Relaxed structures from a DFT study of these cases:
- a regular Si-Si bond with added F near the interface of nitrided SiO2 on Si(001)
- a regular Si-Si bond near the interface of nitrided SiO2 on Si(001)

They can include metastable forms and reference structures, such as a clean host or a free molecule. Learned potentials proposed many of the starting structures, and made any amorphous part.

A periodic cell (FH5N9O79Si169, net moment 1 μB), relaxed in HSE06:
263
Lattice="12.1738 0 0 0 12.1738 0 0.1774 0.0424 29.7856" pbc="T T T"
O 0.716 5.76 0.142
O 4.875 9.864 0.169
O 7.214 2.601 0.325
Si 10.702 11.74 0.341
Si 1.612 0.308 0.374
Si 8.761 3.057 0.57
Si 4.004 5.395 0.554
Si 10.757 7.897 0.612
Si 6.368 10.377 0.62
Si 5.779 1.924 0.67
O 1.279 3.413 0.659
Si 8.487 7.005 0.743
Si 3.429 9.299 0.714
Si 0.061 6.353 1.563
Si 9.788 1.268 1.746
Si 1.406 2.216 1.764
Si 10.939 9.893 1.82
Si 4.836 3.676 1.89
Si 8.605 4.975 1.894
Si 3.759 7.315 1.864
Si 7.345 8.653 1.915
Si 6.103 0.046 2.009
Si 2.42 10.947 1.965
Si 11.636 1.856 3.108
Si 10.554 5.455 3.093
Si 1.841 6.796 3.1
Si 8.023 0.626 3.225
Si 6.708 4.347 3.174
Si 5.55 7.93 3.249
Si 0.595 10.318 3.249
Si 3.077 2.98 3.256
Si 9.162 9.297 3.252
Si 4.237 11.654 3.302
Si 2.445 4.932 4.439
Si 0.029 0.039 4.533
Si 7.335 2.501 4.493
Si 11.05 3.664 4.521
Si 9.855 7.34 4.451
Si 6.144 6.115 4.602
Si 1.25 8.523 4.588
Si 4.893 9.773 4.573
Si 3.691 1.25 4.698
Si 8.579 11.036 4.671
Si 9.154 3.125 5.832
Si 5.567 1.868 5.949
Si 0.68 4.34 5.853
Si 4.267 5.495 5.876
Si 8.022 6.734 5.87
Si 11.602 7.933 5.924
Si 3.084 9.141 5.933
Si 6.72 10.389 5.945
Si 1.826 0.623 5.961
Si 10.431 11.626 5.97
Si 9.703 1.309 7.19
Si 1.321 2.553 7.199
Si 6.137 0.03 7.312
Si 4.914 3.694 7.279
Si 8.599 4.921 7.261
Si 0.045 6.107 7.276
Si 3.695 7.302 7.278
Si 7.369 8.541 7.255
Si 11.014 9.759 7.302
Si 2.471 10.957 7.303
Si 11.416 2.486 8.205
Si 7.979 0.645 8.64
Si 3.101 3.049 8.649
Si 6.75 4.325 8.616
Si 10.387 5.584 8.642
Si 1.888 6.653 8.644
Si 5.541 7.907 8.62
Si 9.169 9.174 8.638
Si 4.307 11.561 8.646
Si 0.714 10.196 8.669
F 11.916 0.916 9.229
Si 3.688 1.204 9.989
Si 7.36 2.48 9.958
Si 10.992 3.824 10.033
Si 2.521 4.867 10.03
Si 6.152 6.119 10.025
Si 9.769 7.381 10.027
Si 4.909 9.719 9.992
Si 8.579 10.98 9.995
Si 1.292 8.413 10.066
Si 0.182 11.816 10.241
Si 5.531 1.842 11.296
Si 9.192 3.082 11.319
Si 6.741 10.333 11.333
Si 1.951 0.549 11.449
Si 0.691 4.267 11.384
Si 4.334 5.524 11.409
Si 7.974 6.711 11.402
Si 11.599 7.897 11.419
Si 3.107 9.091 11.405
Si 10.39 11.477 11.423
Si 9.86 1.246 12.615
Si 6.092 12.169 12.631
Si 1.311 2.417 12.719
Si 4.992 3.659 12.681
Si 8.59 4.855 12.747
Si 12.223 6.063 12.767
Si 3.723 7.329 12.842
Si 7.345 8.536 12.751
Si 10.998 9.702 12.825
Si 2.469 10.876 12.805
Si 7.976 0.643 13.842
Si 11.655 1.791 14.046
Si 3.194 3.037 14.015
Si 6.776 4.233 14.115
Si 10.419 5.39 14.131
Si 9.149 9.135 14.136
Si 4.309 11.527 14.067
Si 1.831 6.718 14.153
Si 5.578 7.958 14.207
Si 0.625 10.326 14.22
Si 8.54 11.115 15.301
Si 3.764 1.207 15.379
Si 7.42 2.337 15.351
Si 2.527 4.822 15.367
Si 9.788 7.249 15.401
Si 12.198 0.032 15.533
Si 11.05 3.541 15.49
Si 6.17 6.027 15.502
Si 1.191 8.498 15.617
Si 4.985 9.855 15.574
Si 5.768 1.259 16.613
Si 1.876 0.898 16.741
Si 9.371 2.385 16.669
Si 0.886 3.844 16.708
Si 4.174 5.803 16.724
Si 7.928 6.948 16.744
Si 6.637 11.205 16.695
Si 10.123 12.161 16.689
Si 3.199 8.873 16.817
Si 11.379 8.062 16.891
H 10.797 9.434 16.932
O 3.719 7.341 17.025
O 7.251 8.465 17.025
O 1.401 2.383 17.276
H 5.598 1.826 17.977
O 0.727 4.862 17.967
O 2.339 12.129 18.002
O 9.03 3.191 18.1
O 4.233 5.151 18.22
N 9.977 11.333 18.238
O 0.429 10.455 18.387
N 7.207 10.789 18.352
Si 7.05 9.088 18.525
N 3.019 9.47 18.457
Si 1.966 10.78 18.824
Si 8.413 6.672 19.034
O 5.577 8.736 19.046
Si 8.491 11.655 19.092
Si 11.193 7.455 19.241
Si 11.209 10.564 19.205
O 8.209 1.081 19.283
O 8.138 8.264 19.42
Si 8.391 2.683 19.503
Si 0.844 5.211 19.538
O 7.158 5.822 19.569
Si 4.082 8.727 19.623
Si 3.817 5.576 19.735
N 9.957 6.195 19.674
O 0.431 6.777 19.713
O 6.916 3.27 19.882
O 3.733 7.178 19.95
N 10.972 9.008 20.05
O 2.345 4.975 20.077
O 11.888 4.334 20.294
O 1.981 11.026 20.417
O 11.354 11.691 20.382
Si 6.55 4.706 20.553
O 8.779 11.144 20.606
Si 10.372 4.788 20.701
O 4.952 4.898 20.672
N 9.398 3.292 20.791
O 4.046 9.604 20.989
Si 10.104 11.67 21.413
Si 2.922 10.57 21.649
Si 10.743 9.015 21.787
O 7.324 4.96 21.955
O 9.844 0.896 22.073
O 10.49 5.326 22.244
Si 9.318 2.391 22.305
O 9.438 8.193 22.254
O 3.48 11.936 22.3
O 10.494 10.496 22.421
O 12.048 8.48 22.582
O 2.166 9.713 22.774
O 7.859 2.22 23.027
O 5.84 0.518 23.07
O 10.386 2.999 23.335
Si 7.04 5.643 23.39
Si 10.983 4.48 23.539
O 5.441 5.556 23.468
O 7.447 7.203 23.528
Si 4.308 0.317 23.557
O 0.415 4.443 23.628
Si 0.94 9.12 23.62
Si 8.744 8.164 23.726
Si 6.983 1.225 23.978
O 2.891 5.258 24.006
O 3.844 1.763 24.156
O 8.382 9.642 24.312
O 7.771 4.779 24.548
O 7.899 0.062 24.57
Si 4.367 5.441 24.635
O 1.399 7.929 24.606
O 0.359 10.295 24.551
Si 1.572 4.655 24.722
H 9.661 7.532 24.667
O 4.173 11.394 24.738
O 10.348 5.029 24.913
O 10.272 11.445 25.08
O 6.177 1.96 25.218
Si 8.72 10.991 25.159
Si 4.622 2.461 25.427
O 4.66 4.082 25.465
O 4.516 6.788 25.514
O 1.889 3.312 25.552
Si 8.955 4.639 25.649
Si 11.646 10.918 25.733
O 1.105 5.667 25.866
O 5.352 9.391 25.905
Si 0.881 7.235 25.971
Si 4.354 10.658 26.147
O 9.041 3.148 26.268
O 11.485 7.418 26.252
Si 5.25 7.865 26.475
O 0.325 12.049 26.498
O 2.972 10.01 26.706
O 8.362 10.777 26.718
O 6.722 7.362 26.825
N 3.778 2.062 26.899
O 8.691 5.652 26.855
O 11.246 9.864 26.879
Si 2.288 2.939 27.077
O 1.676 7.804 27.241
O 9.2 8.191 27.253
Si 10.795 8.399 27.327
O 4.832 11.757 27.252
O 10.799 1.514 27.484
Si 8.133 7.009 27.499
Si 9.392 2.278 27.598
O 1.156 2.013 27.713
Si 2.854 8.755 27.732
Si 12.235 0.851 27.764
H 7.27 1.352 27.808
O 4.273 7.96 27.764
N 8.236 1.057 27.866
Si 4.207 0.862 28.051
O 2.321 4.238 28.067
Si 8.451 11.56 28.132
O 9.532 3.319 28.848
O 11.317 8.117 28.813
O 9.875 11.346 28.899
O 2.948 0.448 28.984
O 5.35 1.486 29.011
O 7.317 10.863 29.048
O 7.939 6.797 29.072
H 5.082 5.629 29.174
O 2.566 9.218 29.237
N 0.211 0.128 29.352
Si 2.066 4.702 29.617

A periodic cell (FH5N9O79Si169, net moment 1 μB), relaxed in HSE06:
263
Lattice="12.1738 0 0 0 12.1738 0 0.1774 0.0424 29.7856" pbc="T T T"
O 0.732 5.759 0.153
O 4.872 9.844 0.182
O 7.21 2.599 0.326
Si 10.698 11.74 0.339
Si 1.609 0.305 0.375
Si 8.758 3.055 0.566
Si 4.016 5.39 0.568
Si 10.765 7.89 0.613
Si 6.364 10.374 0.619
Si 5.776 1.924 0.673
O 1.285 3.406 0.657
Si 8.493 7.001 0.745
Si 3.422 9.284 0.727
Si 0.067 6.344 1.572
Si 9.789 1.27 1.743
Si 1.405 2.213 1.768
Si 10.943 9.891 1.813
Si 4.848 3.675 1.909
Si 8.608 4.97 1.897
Si 3.749 7.299 1.888
Si 7.348 8.653 1.908
Si 6.095 0.046 2.008
Si 2.418 10.944 1.965
Si 11.635 1.852 3.112
Si 10.555 5.447 3.096
Si 1.831 6.769 3.134
Si 8.02 0.627 3.217
Si 6.73 4.339 3.199
Si 5.555 7.934 3.245
Si 9.165 9.296 3.244
Si 0.594 10.314 3.249
Si 3.077 2.983 3.261
Si 4.233 11.655 3.304
Si 9.85 7.334 4.44
Si 0.03 0.036 4.533
Si 7.37 2.49 4.525
Si 11.052 3.66 4.53
Si 2.425 4.897 4.492
Si 6.145 6.124 4.599
Si 1.245 8.52 4.593
Si 4.892 9.773 4.572
Si 3.697 1.259 4.694
Si 8.572 11.038 4.655
Si 5.575 1.875 5.945
Si 9.193 3.095 5.882
Si 0.659 4.287 5.92
Si 4.267 5.517 5.878
Si 8.023 6.735 5.867
Si 11.59 7.924 5.914
Si 3.079 9.155 5.931
Si 6.721 10.388 5.936
Si 1.832 0.631 5.952
Si 10.42 11.62 5.955
Si 6.149 0.039 7.296
Si 9.789 1.284 7.267
Si 1.262 2.479 7.298
Si 4.926 3.72 7.257
Si 8.598 4.921 7.259
Si 12.215 6.114 7.278
Si 3.684 7.323 7.284
Si 7.363 8.54 7.253
Si 10.995 9.754 7.274
Si 2.463 10.978 7.289
Si 7.986 0.635 8.631
Si 11.586 1.911 8.634
Si 3.102 3.132 8.622
Si 6.754 4.324 8.62
Si 10.4 5.536 8.645
Si 5.535 7.923 8.623
Si 9.168 9.156 8.632
Si 0.625 10.355 8.648
Si 4.317 11.614 8.639
Si 1.857 6.732 8.653
Si 12.112 0.057 9.957
Si 3.754 1.352 9.97
Si 7.391 2.481 9.954
Si 11.024 3.73 9.999
Si 2.511 4.934 10.021
Si 6.148 6.127 10.021
Si 9.774 7.345 10.019
Si 1.242 8.527 10.042
Si 4.896 9.737 9.994
Si 8.549 10.967 9.993
F 2.44 11.17 10.191
Si 1.949 0.346 11.181
Si 5.575 1.879 11.31
Si 9.204 3.1 11.321
Si 6.721 10.335 11.331
Si 10.374 11.558 11.343
Si 0.697 4.266 11.361
Si 4.333 5.539 11.409
Si 7.968 6.719 11.398
Si 11.594 7.913 11.401
Si 3.081 9.109 11.429
Si 9.819 1.254 12.62
Si 6.074 12.176 12.63
Si 1.327 2.42 12.689
Si 5.009 3.683 12.686
Si 8.589 4.871 12.743
Si 7.339 8.549 12.746
Si 12.22 6.076 12.754
Si 3.717 7.338 12.842
Si 10.999 9.766 12.758
Si 2.418 10.9 12.878
Si 7.948 0.654 13.858
Si 11.66 1.764 14.008
Si 3.211 3.016 13.997
Si 6.784 4.251 14.123
Si 10.423 5.397 14.121
Si 1.831 6.706 14.146
Si 9.163 9.169 14.094
Si 4.292 11.547 14.077
Si 5.575 7.968 14.203
Si 0.587 10.317 14.241
Si 2.525 4.807 15.349
Si 8.531 11.121 15.3
Si 3.769 1.218 15.399
Si 7.409 2.35 15.363
Si 9.793 7.276 15.373
Si 12.186 0.033 15.538
Si 11.059 3.532 15.461
Si 6.177 6.046 15.5
Si 1.175 8.484 15.615
Si 4.978 9.865 15.571
Si 5.768 1.271 16.636
Si 1.869 0.9 16.741
Si 9.373 2.387 16.66
Si 0.885 3.84 16.697
Si 4.176 5.802 16.708
Si 7.938 6.97 16.731
Si 6.631 11.212 16.7
Si 10.114 12.166 16.688
Si 3.191 8.872 16.807
Si 11.371 8.06 16.891
H 10.798 9.436 16.933
O 3.706 7.336 17.007
O 7.261 8.484 17.021
O 1.387 2.382 17.28
O 0.72 4.867 17.948
H 5.598 1.828 18.003
O 2.336 12.128 17.999
O 9.048 3.194 18.095
O 4.229 5.148 18.204
N 9.973 11.336 18.238
N 3.013 9.467 18.448
O 0.425 10.456 18.384
N 7.201 10.796 18.358
Si 7.049 9.095 18.524
Si 1.963 10.778 18.82
Si 8.415 6.679 19.024
O 5.573 8.736 19.033
Si 8.489 11.66 19.093
Si 11.189 7.456 19.238
Si 11.205 10.565 19.203
O 8.211 1.087 19.28
O 8.133 8.267 19.419
Si 8.399 2.688 19.496
Si 0.841 5.211 19.521
O 7.155 5.827 19.546
Si 4.078 8.725 19.613
Si 3.815 5.574 19.718
N 9.953 6.197 19.672
O 0.428 6.777 19.703
O 6.923 3.278 19.867
O 3.73 7.175 19.936
N 10.969 9.008 20.048
O 2.342 4.973 20.059
O 11.886 4.335 20.279
O 1.982 11.026 20.413
O 11.354 11.691 20.38
Si 6.551 4.713 20.536
O 8.777 11.15 20.608
Si 10.372 4.789 20.696
O 4.952 4.898 20.655
N 9.399 3.295 20.789
O 4.042 9.598 20.982
Si 10.105 11.673 21.413
Si 2.922 10.567 21.644
Si 10.741 9.016 21.786
O 7.324 4.973 21.938
O 9.849 0.899 22.072
O 10.498 5.327 22.238
Si 9.317 2.393 22.302
O 9.435 8.195 22.252
O 3.485 11.928 22.3
O 10.494 10.498 22.42
O 12.045 8.479 22.582
O 2.162 9.713 22.77
O 7.857 2.219 23.022
O 5.841 0.51 23.074
O 10.383 3.003 23.334
Si 7.04 5.644 23.379
Si 10.987 4.481 23.534
O 5.443 5.547 23.462
O 7.441 7.205 23.524
Si 4.309 0.311 23.558
O 0.419 4.439 23.624
Si 0.939 9.117 23.619
Si 8.739 8.165 23.724
Si 6.984 1.224 23.977
O 2.893 5.259 24.007
O 3.845 1.758 24.154
O 8.377 9.643 24.312
O 7.778 4.778 24.532
O 7.907 0.065 24.57
Si 4.371 5.438 24.633
O 1.404 7.925 24.6
O 0.36 10.287 24.558
Si 1.574 4.655 24.721
H 9.655 7.532 24.665
O 4.17 11.392 24.744
O 10.354 5.032 24.909
O 10.274 11.436 25.085
O 6.178 1.959 25.216
Si 8.72 10.99 25.16
Si 4.622 2.459 25.425
O 4.661 4.079 25.464
O 4.527 6.786 25.51
O 1.891 3.313 25.552
Si 8.958 4.641 25.639
Si 11.649 10.914 25.739
O 1.102 5.666 25.864
O 5.352 9.391 25.911
Si 0.883 7.235 25.966
O 11.487 7.425 26.244
Si 4.354 10.657 26.153
O 9.042 3.15 26.262
Si 5.253 7.864 26.477
O 0.326 12.051 26.497
O 2.974 10.01 26.718
O 8.357 10.776 26.718
O 8.69 5.655 26.844
O 6.725 7.367 26.833
N 3.776 2.06 26.896
O 11.253 9.866 26.895
Si 2.29 2.941 27.077
O 1.676 7.802 27.237
O 9.205 8.191 27.255
Si 10.801 8.397 27.329
O 4.833 11.759 27.257
O 10.796 1.515 27.484
Si 8.139 7.008 27.498
Si 9.389 2.28 27.593
O 1.153 2.018 27.712
Si 2.855 8.748 27.737
Si 12.234 0.854 27.763
H 7.267 1.357 27.798
O 4.272 7.951 27.763
N 8.232 1.06 27.86
Si 4.203 0.864 28.052
O 2.329 4.239 28.069
Si 8.443 11.563 28.131
O 9.525 3.321 28.844
O 11.322 8.099 28.813
O 9.865 11.349 28.902
O 2.944 0.448 28.983
O 5.34 1.496 29.014
O 7.304 10.87 29.045
O 7.953 6.786 29.072
H 5.096 5.637 29.193
O 2.565 9.199 29.245
N 0.208 0.129 29.35
Si 2.078 4.697 29.622
